Relaxed point defects in Cu2CdGeS4 (Pmn21)

Each is one defect in a periodic cell, named by the atoms that it adds and removes. Nearby atoms may have rearranged, and its site needn't be the most stable one. Unless it was free, the lattice is the bulk crystal's, which may come from another functional.

S in place of one Cu atom (Cd8Cu15Ge8S33, charge +1), loosely relaxed in r2SCAN:
64
Lattice="7.6973 6.535 -6.2931 7.6973 -6.535 -6.2931 -7.6973 6.535 -6.2931" pbc="T T T"
S 7.702 4.57 -16.708
S 5.569 7.514 -16.677
Cu 5.789 5.395 -15.762
S 3.867 1.879 -13.662
S 11.494 1.949 -13.567
S 3.86 8.432 -13.565
S 1.81 5.52 -13.502
S 5.94 5.543 -13.491
S 7.707 2.276 -13.237
Cu 5.781 1.167 -12.691
Cu 13.407 1.159 -12.667
Cd 3.885 4.198 -12.721
Cu 9.596 1.128 -12.624
Ge 7.696 4.438 -12.648
Cu 1.926 7.655 -12.644
Cu 5.785 7.672 -12.594
S 1.487 0.907 -11.862
S 7.711 -1.926 -10.392
S 5.601 1.014 -10.418
S 9.739 0.992 -10.355
S 7.698 4.614 -10.407
S 0.049 4.67 -10.43
S -2.03 7.522 -10.392
S 2.098 7.563 -10.372
S 5.642 7.546 -10.328
S 3.883 -2.251 -10.098
S 11.568 -2.249 -10.116
S 3.846 4.278 -10.146
S 1.937 1.007 -9.905
Cu 5.792 -1.08 -9.501
Cu 9.644 -1.145 -9.48
Ge 11.502 2.07 -9.51
Ge 3.941 2.159 -9.463
Cd 7.68 2.234 -9.525
Cu -1.901 5.39 -9.472
Cu 1.984 5.447 -9.485
Cu 5.758 5.397 -9.482
Ge 3.862 8.64 -9.514
Cd 0.015 8.74 -9.488
Cu 1.932 -1.266 -9.405
Cd -0.344 2.428 -9.395
S -5.871 5.378 -7.271
S 1.807 -1.029 -7.153
S 5.926 -0.957 -7.233
S 3.871 1.973 -7.237
S -1.738 5.529 -7.201
S 1.794 5.537 -7.215
S 5.969 5.541 -7.212
S 7.514 -4.158 -6.997
S 7.709 2.236 -6.98
S 0.003 2.288 -6.916
Ge 7.698 -2.018 -6.382
Cu 1.921 1.143 -6.375
Cu 5.79 1.165 -6.353
Cd -3.763 4.252 -6.351
Ge 7.713 4.393 -6.373
Cd 3.907 -2.237 -6.326
Cd 3.879 4.358 -6.349
Ge 0.034 4.462 -6.339
S 2.134 1.024 -4.111
S 3.882 -2.283 -3.783
Ge 3.929 2.115 -3.254
Cu 1.964 -1.106 -3.232
Cd 0.074 2.217 -3.244

Cu in place of one S atom (Cd8Cu17Ge8S31, charge +1), relaxed in r2SCAN:
64
Lattice="7.6973 6.535 -6.2931 7.6973 -6.535 -6.2931 -7.6973 6.535 -6.2931" pbc="T T T"
S 7.696 4.614 -16.714
S 5.663 7.584 -16.61
Cu 5.747 5.416 -15.836
S 5.949 5.51 -13.557
S 3.856 1.925 -13.548
S 11.537 1.925 -13.547
S 1.77 5.55 -13.486
S 3.832 8.536 -13.546
S 7.695 2.267 -13.248
Cd 3.825 4.299 -12.652
Cu 5.786 1.133 -12.619
Cu 9.604 1.134 -12.619
Cu 1.907 1.156 -12.608
Cu 13.483 1.151 -12.606
Ge 7.698 4.42 -12.633
Cu 1.92 7.689 -12.614
Cu 5.471 7.412 -12.526
S 7.697 -1.862 -10.465
S 0 4.608 -10.386
S 7.696 4.638 -10.404
S 5.616 1.015 -10.345
S 9.777 1.017 -10.345
S 2.033 1.05 -10.317
S -2.082 7.539 -10.341
S 2.082 7.539 -10.343
S 5.656 7.573 -10.322
S 3.862 -2.253 -10.086
S 11.53 -2.251 -10.087
S 3.853 4.28 -10.102
Cu 1.95 -1.117 -9.544
Cu 5.785 -1.125 -9.474
Cu 9.607 -1.122 -9.473
Ge 3.846 2.111 -9.516
Ge 11.549 2.111 -9.516
Cd 7.696 2.253 -9.498
Cu -1.936 5.399 -9.457
Cu 1.935 5.401 -9.456
Cu 5.759 5.404 -9.467
Ge 3.836 8.652 -9.501
Cd 0 8.778 -9.512
Cd -0.001 2.276 -9.309
S 1.747 -1.025 -7.265
S 3.865 2.001 -7.254
S 5.924 -0.985 -7.194
S -1.737 5.539 -7.2
S 1.735 5.539 -7.2
S 5.927 5.55 -7.198
S -5.929 5.552 -7.197
S 7.695 2.278 -6.95
S 7.694 -4.246 -6.938
Cu 0.002 1.951 -6.659
Cd 3.868 -2.236 -6.358
Ge -0.001 4.294 -6.432
Ge 7.697 4.448 -6.368
Ge 7.696 -2.082 -6.337
Cu 5.774 1.152 -6.319
Cd -3.826 4.39 -6.345
Cd 3.824 4.39 -6.345
Cu 2.227 0.877 -6.233
S 2.041 1.037 -4.029
S 3.841 -2.255 -3.807
Cu 1.936 -1.131 -3.172
Ge 3.861 2.119 -3.208
Cd 0 2.371 -3.174

Cu in place of one S atom (Cd8Cu17Ge8S31, charge -1), loosely relaxed in r2SCAN:
64
Lattice="7.6973 6.535 -6.2931 7.6973 -6.535 -6.2931 -7.6973 6.535 -6.2931" pbc="T T T"
S 7.698 4.601 -16.708
S 5.773 7.703 -16.577
Cu 5.814 5.539 -15.794
S 1.842 5.526 -13.683
S 3.85 1.896 -13.553
S 11.548 1.897 -13.553
S 3.836 8.467 -13.552
S 5.916 5.534 -13.49
S 7.698 2.301 -13.264
Cd 3.8 4.307 -12.684
Ge 7.697 4.466 -12.653
Cu 1.89 1.169 -12.573
Cu 5.799 1.195 -12.622
Cu 9.6 1.202 -12.618
Cu 13.507 1.172 -12.57
Cu 1.906 7.568 -12.638
Cu 5.776 7.684 -12.633
Cu 0.009 5.505 -10.512
S 7.696 -1.944 -10.361
S 5.595 1.017 -10.367
S 9.803 1.015 -10.363
S 7.7 4.588 -10.393
S 5.598 7.542 -10.362
S 1.93 1.167 -10.287
S -1.99 7.366 -10.345
S 1.986 7.362 -10.338
S 3.717 -2.314 -10.105
S 11.676 -2.314 -10.1
S 3.849 4.257 -10.105
Cu 5.66 -1.183 -9.623
Cu 9.731 -1.184 -9.62
Cu 1.885 -0.996 -9.5
Ge 3.805 2.078 -9.511
Ge 11.594 2.077 -9.51
Cd 7.698 2.193 -9.484
Cd 0.016 3.139 -9.471
Cu 5.76 5.408 -9.492
Ge 3.789 8.567 -9.506
Cd -0.001 8.773 -9.52
Cu -2.027 5.277 -9.251
Cu 2.027 5.275 -9.239
S 5.846 -1.005 -7.395
S 3.86 1.933 -7.26
S 1.779 -1 -7.197
S -5.932 5.55 -7.201
S 5.935 5.552 -7.201
S -1.787 5.535 -7.044
S 1.793 5.538 -7.034
S 7.698 -4.215 -6.943
S 7.7 2.248 -6.928
S -0.001 2.257 -6.941
Cd 3.893 -2.228 -6.392
Cu 5.79 1.039 -6.352
Ge 7.699 4.432 -6.371
Ge 7.689 -1.951 -6.335
Cu 1.921 1.151 -6.341
Cd -3.893 4.282 -6.348
Cd 3.9 4.282 -6.344
Ge 0.002 4.386 -6.284
S 2.101 1.01 -4.069
S 3.849 -2.281 -3.815
Cu 1.942 -1.125 -3.199
Ge 3.908 2.033 -3.212
Cd -0.001 2.214 -3.144

Cu in place of one S atom (Cd8Cu17Ge8S31, charge -3), loosely relaxed in r2SCAN:
64
Lattice="7.6973 6.535 -6.2931 7.6973 -6.535 -6.2931 -7.6973 6.535 -6.2931" pbc="T T T"
S 7.636 4.584 -16.688
S 5.793 7.735 -16.56
Cu 5.728 5.551 -15.804
S 1.709 5.493 -13.567
S 3.759 1.944 -13.47
S 11.544 1.88 -13.542
S 5.891 5.521 -13.485
S 3.825 8.436 -13.539
S 7.662 2.289 -13.247
Cd 3.74 4.3 -12.674
Cu 5.716 1.196 -12.627
Cu 9.578 1.188 -12.629
Ge 7.667 4.457 -12.641
Cu 1.899 7.551 -12.582
Cu 5.78 7.671 -12.621
Cu 1.866 1.143 -12.512
Cu 13.479 1.137 -12.544
S -1.391 6.996 -10.606
Cu 0.037 5.342 -10.49
S 7.632 -1.952 -10.396
S 5.633 0.989 -10.353
S 9.784 1.067 -10.364
S 7.722 4.605 -10.388
S 2.043 7.305 -10.29
S 5.653 7.533 -10.35
S 2.014 1.047 -10.243
S 3.684 -2.358 -10.139
S 3.931 4.231 -10.083
S 11.482 -2.089 -10.034
Cu 5.603 -1.24 -9.673
Cu 1.855 -1.11 -9.46
Cu 9.53 -1.078 -9.515
Ge 3.862 2.059 -9.483
Ge 11.601 2.073 -9.501
Cd 7.696 2.23 -9.494
Cd 0.336 3.04 -9.52
Cu 5.8 5.409 -9.452
Ge 3.813 8.513 -9.517
Ge -3.568 8.63 -9.543
Cd -0.003 8.736 -9.513
Cu -2.153 5.363 -9.257
Cu 2.055 5.178 -9.248
S 5.813 -1.103 -7.458
S 1.758 -1.024 -7.184
S 3.887 1.913 -7.221
S -5.944 5.542 -7.186
S 5.907 5.509 -7.173
S -1.804 5.532 -7.077
S 7.676 -4.341 -7.008
S -0.003 2.241 -6.972
S 7.735 2.255 -6.959
S 1.797 5.523 -7.044
Cu 5.824 0.969 -6.478
Cd 3.874 -2.248 -6.383
Cd -3.898 4.267 -6.37
Ge 7.69 4.418 -6.358
Ge 7.565 -2.135 -6.277
Cu 1.913 1.135 -6.308
Ge -0.001 4.376 -6.322
Cd 3.873 4.26 -6.212
S 2.119 1.05 -4.051
S 3.818 -2.285 -3.81
Cu 1.964 -1.066 -3.191
Cd 0.076 2.196 -3.196

Cu in place of one S atom (Cd8Cu17Ge8S31, charge -2, atomic moments summing to 0.7 μB), loosely relaxed in r2SCAN:
64
Lattice="7.6973 6.535 -6.2931 7.6973 -6.535 -6.2931 -7.6973 6.535 -6.2931" pbc="T T T"
S 7.641 4.578 -16.69
S 5.789 7.723 -16.565
Cu 5.733 5.536 -15.81
S 1.738 5.503 -13.585
S 3.751 1.949 -13.455
S 11.544 1.879 -13.548
S 5.902 5.528 -13.491
S 3.834 8.44 -13.547
S 7.66 2.28 -13.254
Cd 3.776 4.31 -12.664
Cu 5.712 1.197 -12.614
Cu 9.579 1.179 -12.635
Ge 7.67 4.448 -12.645
Cu 1.917 7.563 -12.596
Cu 5.786 7.675 -12.626
Cu 1.859 1.134 -12.501
Cu 13.483 1.146 -12.55
S -1.43 7.015 -10.629
Cu -0.007 5.347 -10.471
S 7.639 -1.958 -10.406
S 9.797 1.043 -10.37
S 7.713 4.592 -10.392
S 5.656 7.538 -10.351
S 5.629 0.974 -10.34
S 2.068 7.33 -10.308
S 2.009 1.048 -10.233
S 3.688 -2.373 -10.125
S 3.927 4.227 -10.081
S 11.513 -2.159 -10.031
Cu 5.612 -1.247 -9.656
Cu 1.852 -1.115 -9.452
Cu 9.564 -1.112 -9.543
Ge 3.861 2.052 -9.479
Ge 11.602 2.071 -9.506
Cd 7.707 2.214 -9.5
Cd 0.284 3.001 -9.546
Cu 5.804 5.414 -9.452
Ge 3.831 8.516 -9.507
Ge -3.597 8.586 -9.5
Cd 0.008 8.733 -9.521
Cu 2.06 5.183 -9.264
Cu -2.193 5.39 -9.253
S 5.847 -1.111 -7.429
S 1.759 -1.023 -7.177
S 3.875 1.918 -7.221
S -5.954 5.55 -7.188
S 5.908 5.522 -7.171
S -1.814 5.536 -7.076
S 1.777 5.517 -7.07
S 0.001 2.241 -6.996
S 7.742 2.258 -6.962
S 7.685 -4.277 -6.94
Cu 5.818 0.993 -6.506
Cd 3.869 -2.249 -6.379
Cd -3.914 4.267 -6.366
Ge 7.686 4.42 -6.357
Ge 7.628 -2.069 -6.298
Cu 1.905 1.137 -6.3
Ge -0.016 4.369 -6.331
Cd 3.869 4.27 -6.224
S 2.11 1.062 -4.04
S 3.797 -2.285 -3.808
Cu 1.943 -1.056 -3.195
Cd 0.069 2.212 -3.152

Cu in place of one Ge atom (Cd8Cu17Ge7S32, charge -3), relaxed in r2SCAN:
64
Lattice="7.6973 6.535 -6.2931 7.6973 -6.535 -6.2931 -7.6973 6.535 -6.2931" pbc="T T T"
S 7.698 4.589 -16.7
S 5.632 7.56 -16.638
Cu 5.759 5.402 -15.78
S 11.564 1.942 -13.559
S 3.819 1.951 -13.559
S 1.776 5.532 -13.452
S 5.912 5.497 -13.501
S 3.848 8.469 -13.541
S 7.692 2.244 -13.19
Ge 7.697 4.423 -12.661
Cu 1.904 1.128 -12.619
Cu 5.737 1.083 -12.638
Cu 9.625 1.081 -12.646
Cu 13.484 1.132 -12.619
Cd 3.845 4.294 -12.638
Cu 1.911 7.689 -12.631
Cu 5.796 7.667 -12.621
S 7.697 -1.87 -10.391
S 5.604 0.992 -10.353
S 9.789 0.993 -10.356
S 0 4.609 -10.377
S 7.697 4.593 -10.404
S -2.073 7.571 -10.358
S 2.07 7.569 -10.362
S 2.064 1.025 -10.345
S 5.625 7.535 -10.338
S 3.857 -2.265 -10.091
S 11.536 -2.262 -10.092
S 3.855 4.261 -10.105
Cu 1.939 -1.132 -9.485
Ge 3.85 2.095 -9.492
Ge 11.544 2.095 -9.493
Cd 7.697 2.19 -9.538
Cu -1.962 5.42 -9.459
Cu 1.955 5.421 -9.456
Cu 5.764 5.398 -9.458
Ge 3.857 8.639 -9.51
Cu 5.802 -1.143 -9.441
Cu 9.592 -1.141 -9.442
Cd 0 8.745 -9.439
Cd -0.001 2.253 -9.314
S 1.786 -1.04 -7.205
S 5.919 -1.004 -7.159
S 3.849 1.936 -7.247
S -5.909 5.507 -7.178
S 5.914 5.51 -7.179
S -1.762 5.563 -7.236
S 1.763 5.556 -7.235
S 7.695 -4.269 -6.953
S 7.695 2.274 -6.972
S 0 2.206 -6.889
Cd -3.684 4.363 -6.38
Cu -0.001 4.407 -6.36
Cd 3.69 4.366 -6.381
Ge 7.699 4.44 -6.367
Cd 3.852 -2.249 -6.348
Ge 7.697 -2.11 -6.314
Cu 1.901 1.132 -6.329
Cu 5.783 1.151 -6.333
S 2.071 1 -4.045
S 3.842 -2.274 -3.813
Cd 0 2.391 -3.258
Cu 1.931 -1.136 -3.164
Ge 3.836 2.107 -3.217

Cu in place of one Ge atom (Cd8Cu17Ge7S32, charge -2, atomic moments summing to 0.9 μB), relaxed in r2SCAN:
64
Lattice="7.6973 6.535 -6.2931 7.6973 -6.535 -6.2931 -7.6973 6.535 -6.2931" pbc="T T T"
S 7.697 4.595 -16.697
S 5.634 7.557 -16.637
Cu 5.755 5.4 -15.782
S 3.821 1.945 -13.562
S 11.567 1.943 -13.561
S 1.777 5.536 -13.451
S 5.913 5.493 -13.501
S 3.852 8.474 -13.542
S 7.693 2.254 -13.201
Cu 9.633 1.1 -12.651
Ge 7.696 4.426 -12.657
Cu 1.903 1.13 -12.62
Cu 5.741 1.095 -12.649
Cu 13.486 1.132 -12.62
Cd 3.845 4.293 -12.638
Cu 1.916 7.692 -12.628
Cu 5.794 7.655 -12.623
S 7.7 -1.883 -10.362
S 5.604 1 -10.354
S 9.791 1.001 -10.354
S -0.001 4.609 -10.39
S 7.697 4.595 -10.401
S -2.072 7.558 -10.354
S 2.07 7.557 -10.355
S 2.061 1.023 -10.344
S 5.625 7.534 -10.334
S 3.86 -2.266 -10.1
S 11.533 -2.265 -10.099
S 3.851 4.26 -10.098
Cu 1.942 -1.134 -9.488
Ge 3.843 2.093 -9.494
Ge 11.551 2.094 -9.495
Cd 7.697 2.199 -9.534
Cu -1.948 5.405 -9.453
Cu 5.765 5.395 -9.457
Ge 3.856 8.638 -9.515
Cd 0 8.752 -9.45
Cu 5.791 -1.135 -9.441
Cu 9.605 -1.132 -9.44
Cu 1.943 5.405 -9.45
Cd -0.002 2.246 -9.337
S 1.781 -1.04 -7.207
S 5.92 -1 -7.16
S 3.843 1.941 -7.248
S -5.905 5.508 -7.176
S 5.905 5.51 -7.177
S -1.714 5.576 -7.239
S 1.714 5.578 -7.235
S 7.695 2.273 -6.97
S 7.696 -4.268 -6.95
S -0.004 2.204 -6.899
Cd -3.687 4.364 -6.384
Cd 3.688 4.367 -6.383
Ge 7.697 4.438 -6.361
Cd 3.85 -2.245 -6.347
Ge 7.697 -2.108 -6.329
Cu 1.9 1.123 -6.329
Cu 5.778 1.154 -6.333
Cu 0 4.404 -6.332
S 2.071 0.999 -4.041
S 3.844 -2.274 -3.807
Cu 1.93 -1.14 -3.163
Ge 3.84 2.104 -3.223
Cd -0.001 2.365 -3.245

Cd in place of one S atom (Cd9Cu16Ge8S31, charge +2), relaxed in r2SCAN:
64
Lattice="7.6973 6.535 -6.2931 7.6973 -6.535 -6.2931 -7.6973 6.535 -6.2931" pbc="T T T"
S 7.697 4.619 -16.686
S 5.604 7.534 -16.613
Cu 5.748 5.391 -15.807
S 3.856 1.928 -13.516
S 11.538 1.927 -13.517
S 5.944 5.47 -13.534
S 1.782 5.564 -13.478
S 3.826 8.543 -13.515
S 7.697 2.246 -13.208
Cu 5.774 1.138 -12.591
Cu 9.619 1.138 -12.592
Cu 13.487 1.148 -12.606
Cu 1.905 1.152 -12.607
Cd 3.8 4.285 -12.611
Ge 7.698 4.394 -12.59
Cu 1.927 7.689 -12.587
Cu 5.32 7.293 -12.45
S 7.695 -1.85 -10.406
S 0 4.679 -10.385
S 7.698 4.651 -10.372
S 2.094 1 -10.321
S 5.632 1.03 -10.319
S 9.763 1.032 -10.32
S -2.082 7.554 -10.316
S 2.083 7.553 -10.319
S 5.646 7.573 -10.281
S 3.869 -2.249 -10.056
S 11.522 -2.247 -10.056
S 3.855 4.282 -10.066
Cd -0.001 2.268 -9.771
Cu 1.949 -1.142 -9.514
Cu 5.777 -1.111 -9.456
Cu 9.612 -1.109 -9.457
Ge 3.863 2.116 -9.485
Ge 11.533 2.116 -9.485
Ge 3.83 8.662 -9.466
Cd 0.001 8.788 -9.476
Cd 7.697 2.272 -9.444
Cu -1.95 5.419 -9.438
Cu 1.951 5.42 -9.438
Cu 5.759 5.407 -9.44
S 1.754 -1.065 -7.24
S 5.915 -0.97 -7.184
S 3.87 2.013 -7.222
S -5.932 5.548 -7.174
S 5.933 5.547 -7.177
S -1.755 5.563 -7.185
S 1.756 5.563 -7.185
S 7.695 -4.222 -6.902
S 7.697 2.275 -6.906
Cd 0.004 1.726 -6.838
Ge 0 4.421 -6.367
Cd 3.897 -2.251 -6.318
Ge 7.697 -2.037 -6.343
Cu 5.767 1.156 -6.291
Cd -3.837 4.396 -6.306
Cd 3.838 4.399 -6.304
Ge 7.698 4.445 -6.337
Cu 2.382 0.758 -6.156
S 2.053 1.037 -3.988
S 3.843 -2.253 -3.773
Ge 3.867 2.129 -3.172
Cu 1.939 -1.129 -3.143
Cd 0.001 2.361 -3.139

Cd in place of one S atom (Cd9Cu16Ge8S31, charge -2), loosely relaxed in r2SCAN:
64
Lattice="7.6973 6.535 -6.2931 7.6973 -6.535 -6.2931 -7.6973 6.535 -6.2931" pbc="T T T"
S 7.628 4.606 -16.699
S 5.696 7.636 -16.617
Cu 5.689 5.461 -15.803
S 11.555 1.937 -13.555
S 1.735 5.57 -13.6
S 3.847 8.474 -13.557
S 3.749 1.956 -13.495
S 5.898 5.552 -13.507
S 7.661 2.323 -13.249
Cd 3.751 4.319 -12.763
Cu 13.485 1.137 -12.606
Cu 5.706 1.269 -12.618
Cu 9.591 1.257 -12.634
Ge 7.664 4.488 -12.641
Cu 1.91 7.629 -12.624
Cu 5.756 7.67 -12.609
Cu 1.845 1.177 -12.549
S -1.38 7.011 -10.572
S 7.627 -1.894 -10.433
S 5.634 1.053 -10.352
S 9.758 1.121 -10.378
S 7.699 4.663 -10.394
S 2.047 1.01 -10.284
S 2.124 7.464 -10.334
S 5.659 7.57 -10.338
S 3.921 4.229 -10.163
Cd 0.064 4.986 -10.167
S 3.723 -2.293 -10.146
S 11.413 -2.073 -10.056
Cu 5.63 -1.151 -9.678
Ge -3.565 8.674 -9.564
Cu 1.85 -1.128 -9.457
Cu 9.499 -1.011 -9.542
Ge 3.85 2.077 -9.477
Ge 11.57 2.104 -9.514
Cd 7.686 2.296 -9.492
Cu 5.747 5.431 -9.479
Ge 3.874 8.621 -9.512
Cd 0.006 8.773 -9.509
Cd 0.09 2.483 -9.401
Cu -2.365 5.52 -9.207
Cu 2.402 5.48 -9.184
S 5.85 -1.075 -7.46
S 1.755 -0.999 -7.192
S 3.898 1.936 -7.22
S 5.894 5.518 -7.203
S -5.959 5.573 -7.183
S 7.667 -4.317 -7.063
S -1.817 5.601 -7.06
S 1.796 5.592 -7.05
S 7.717 2.281 -6.962
S 0.011 2.229 -6.835
Cu 5.843 0.973 -6.455
Cd 3.885 -2.191 -6.402
Ge 7.624 -2.117 -6.391
Cd -3.908 4.302 -6.388
Ge -0.009 4.413 -6.358
Ge 7.677 4.442 -6.367
Cu 1.969 1.127 -6.295
Cd 3.864 4.284 -6.222
S 2.144 1.061 -4.044
S 3.774 -2.26 -3.838
Cd 0.108 2.255 -3.256
Cu 1.941 -1.034 -3.174

Cd in place of one S atom (Cd9Cu16Ge8S31, charge -4), loosely relaxed in r2SCAN:
64
Lattice="7.6973 6.535 -6.2931 7.6973 -6.535 -6.2931 -7.6973 6.535 -6.2931" pbc="T T T"
S 7.642 4.572 -16.672
S 5.718 7.626 -16.644
Cu 5.689 5.453 -15.816
S 3.961 1.917 -13.553
S 5.707 5.613 -13.555
S 3.741 8.409 -13.599
S 11.774 2.145 -13.522
S 8.027 1.412 -13.411
S 1.51 5.477 -13.434
Cd 3.67 4.359 -12.849
Cu 1.749 7.639 -12.776
Cu 5.889 1.005 -12.676
Ge 7.455 4.19 -12.704
Cu 2.008 1.18 -12.6
Cu 13.632 1.153 -12.624
Cu 5.61 7.635 -12.563
Cu 10.16 1.027 -12.495
S 2.157 7.682 -10.497
S 5.654 1.084 -10.389
S -2.053 7.53 -10.37
S 7.539 -2.007 -10.282
S 9.804 0.97 -10.302
S 2.076 1.077 -10.33
S 4.118 4.225 -10.285
S 7.783 4.716 -10.341
S 5.597 7.549 -10.316
S 11.471 -2.264 -10.11
S 3.741 -2.215 -10.06
Cu 2.348 5.483 -10.148
S 0.283 4.763 -9.719
Cu 5.624 -1.035 -9.555
Cd 7.722 2.356 -9.558
Ge 3.879 2.14 -9.485
Ge 11.586 2.109 -9.526
Ge 3.888 8.704 -9.469
Cu 9.5 -1.197 -9.407
Cu 1.829 -1.045 -9.424
Cu 5.877 5.46 -9.389
Cd 0.033 8.721 -9.449
Cd 0.045 2.312 -9.264
Cu -1.896 5.439 -9.318
Cd 1.51 5.733 -7.689
S 5.715 -0.859 -7.327
S 1.577 -0.952 -7.185
S 3.771 2.186 -7.244
S -5.95 5.545 -7.159
S 7.815 -4.35 -7.062
S 5.924 5.543 -7.148
S 7.585 2.297 -6.98
S -2.116 5.352 -7.044
S -0.141 2.127 -6.753
Cd 3.691 -1.981 -6.385
Cu 5.622 1.188 -6.354
Cd 3.584 4.767 -6.401
Cu 1.945 1.155 -6.349
Cd -4.09 4.134 -6.263
Ge -0.148 4.38 -6.274
Ge 7.665 4.451 -6.346
Ge 7.327 -2.187 -6.104
S 2.167 0.984 -4.068
S 3.929 -2.256 -3.816
Ge 3.898 2.114 -3.211
Cd 0.057 2.153 -3.229
Cu 2.037 -1.128 -3.136

Cd in place of one S atom (Cd9Cu16Ge8S31, charge +1, atomic moments summing to 0.7 μB), loosely relaxed in r2SCAN:
64
Lattice="7.6973 6.535 -6.2931 7.6973 -6.535 -6.2931 -7.6973 6.535 -6.2931" pbc="T T T"
S 7.697 4.62 -16.689
S 5.568 7.521 -16.67
Cu 5.75 5.399 -15.806
S 3.861 1.926 -13.533
S 11.533 1.925 -13.534
S 5.918 5.444 -13.529
S 3.83 8.547 -13.522
S 1.782 5.563 -13.447
S 7.697 2.247 -13.207
Cu 5.778 1.136 -12.59
Cu 9.614 1.136 -12.59
Cu 1.909 1.157 -12.644
Cu 13.485 1.155 -12.645
Cd 3.796 4.267 -12.596
Ge 7.697 4.395 -12.607
Cu 1.932 7.697 -12.582
Cu 5.325 7.296 -12.462
S 2.129 0.987 -10.376
S 0 4.619 -10.369
S 7.698 4.65 -10.383
S 7.697 -1.782 -10.315
S 5.631 1.048 -10.317
S 9.763 1.049 -10.317
S -2.077 7.556 -10.314
S 2.077 7.556 -10.317
S 5.65 7.575 -10.292
S 3.869 -2.249 -10.068
S 11.524 -2.249 -10.067
S 3.839 4.29 -10.055
Cd -0.001 2.188 -9.677
Cu 1.947 -1.135 -9.512
Ge 3.852 2.116 -9.493
Ge 11.543 2.115 -9.494
Ge 3.833 8.665 -9.476
Cd 0.001 8.79 -9.467
Cu 5.742 -1.077 -9.42
Cu 9.65 -1.076 -9.42
Cd 7.697 2.272 -9.448
Cu -1.925 5.423 -9.425
Cu 1.925 5.425 -9.424
Cu 5.759 5.406 -9.448
S 1.779 -1.092 -7.236
S 5.914 -0.971 -7.154
S 3.866 2.014 -7.228
S -5.933 5.543 -7.183
S 5.934 5.543 -7.184
S -1.739 5.562 -7.165
S 1.74 5.562 -7.165
S 7.697 -4.221 -6.928
Cd 0.003 1.746 -6.943
S 7.696 2.269 -6.907
Cd 3.901 -2.269 -6.303
Ge 7.697 -2.051 -6.321
Cu 5.762 1.163 -6.286
Cd -3.813 4.408 -6.322
Ge 0.001 4.382 -6.282
Cd 3.814 4.41 -6.321
Ge 7.698 4.442 -6.341
Cu 2.375 0.759 -6.167
S 2.048 1.039 -3.998
S 3.858 -2.246 -3.762
Cu 1.938 -1.128 -3.152
Ge 3.865 2.13 -3.182
Cd 0 2.398 -3.173

Cd in place of one Cu atom (Cd9Cu15Ge8S32, charge +1), relaxed in r2SCAN:
64
Lattice="7.6973 6.535 -6.2931 7.6973 -6.535 -6.2931 -7.6973 6.535 -6.2931" pbc="T T T"
S 7.702 4.615 -16.703
S 5.621 7.527 -16.638
Cu 5.769 5.391 -15.764
S 11.524 1.918 -13.554
S 4.01 2.052 -13.589
S 3.846 8.405 -13.568
S 1.765 5.532 -13.496
S 5.963 5.551 -13.5
S 7.711 2.27 -13.233
Cd 1.894 1.115 -12.641
Cu 5.835 1.109 -12.589
Cu 9.609 1.139 -12.608
Cu 13.416 1.093 -12.606
Cd 3.88 4.422 -12.614
Ge 7.709 4.431 -12.643
Cu 1.907 7.67 -12.615
Cu 5.784 7.675 -12.611
S 7.695 -1.886 -10.403
S 0.005 4.628 -10.407
S 7.692 4.611 -10.406
S 5.601 1.004 -10.332
S 9.763 1.003 -10.344
S -2.061 7.535 -10.339
S 2.067 7.543 -10.348
S 5.607 7.522 -10.345
S 3.86 -2.282 -10.082
S 11.548 -2.248 -10.105
S 2.034 0.999 -10.138
S 3.84 4.273 -10.077
Cu 5.758 -1.133 -9.464
Cu 9.635 -1.131 -9.471
Ge 3.87 2.124 -9.452
Ge 11.539 2.085 -9.513
Cd 7.694 2.239 -9.5
Cu -1.93 5.393 -9.464
Cu 1.931 5.411 -9.473
Cu 5.763 5.392 -9.468
Ge 3.842 8.619 -9.498
Cd 0.008 8.778 -9.479
Cu 1.939 -1.22 -9.428
Cd -0.094 2.293 -9.436
S -5.879 5.317 -7.259
S 1.786 -1.005 -7.167
S 5.894 -0.979 -7.198
S 3.849 1.957 -7.219
S -1.776 5.528 -7.195
S 5.947 5.522 -7.2
S 1.767 5.55 -7.207
S 7.518 -4.18 -7.03
S 7.677 2.228 -6.945
S -0.001 2.286 -6.906
Ge 7.667 -2.029 -6.353
Cd 3.841 4.342 -6.356
Cd 3.853 -2.257 -6.345
Cu 1.915 1.142 -6.305
Cu 5.765 1.137 -6.307
Cd -3.754 4.195 -6.316
Ge 7.675 4.376 -6.349
Ge 0.009 4.46 -6.349
S 2.079 1.013 -4.02
S 3.871 -2.282 -3.801
Ge 3.874 2.123 -3.26
Cd -0.026 2.264 -3.307
Cu 1.953 -1.158 -3.244
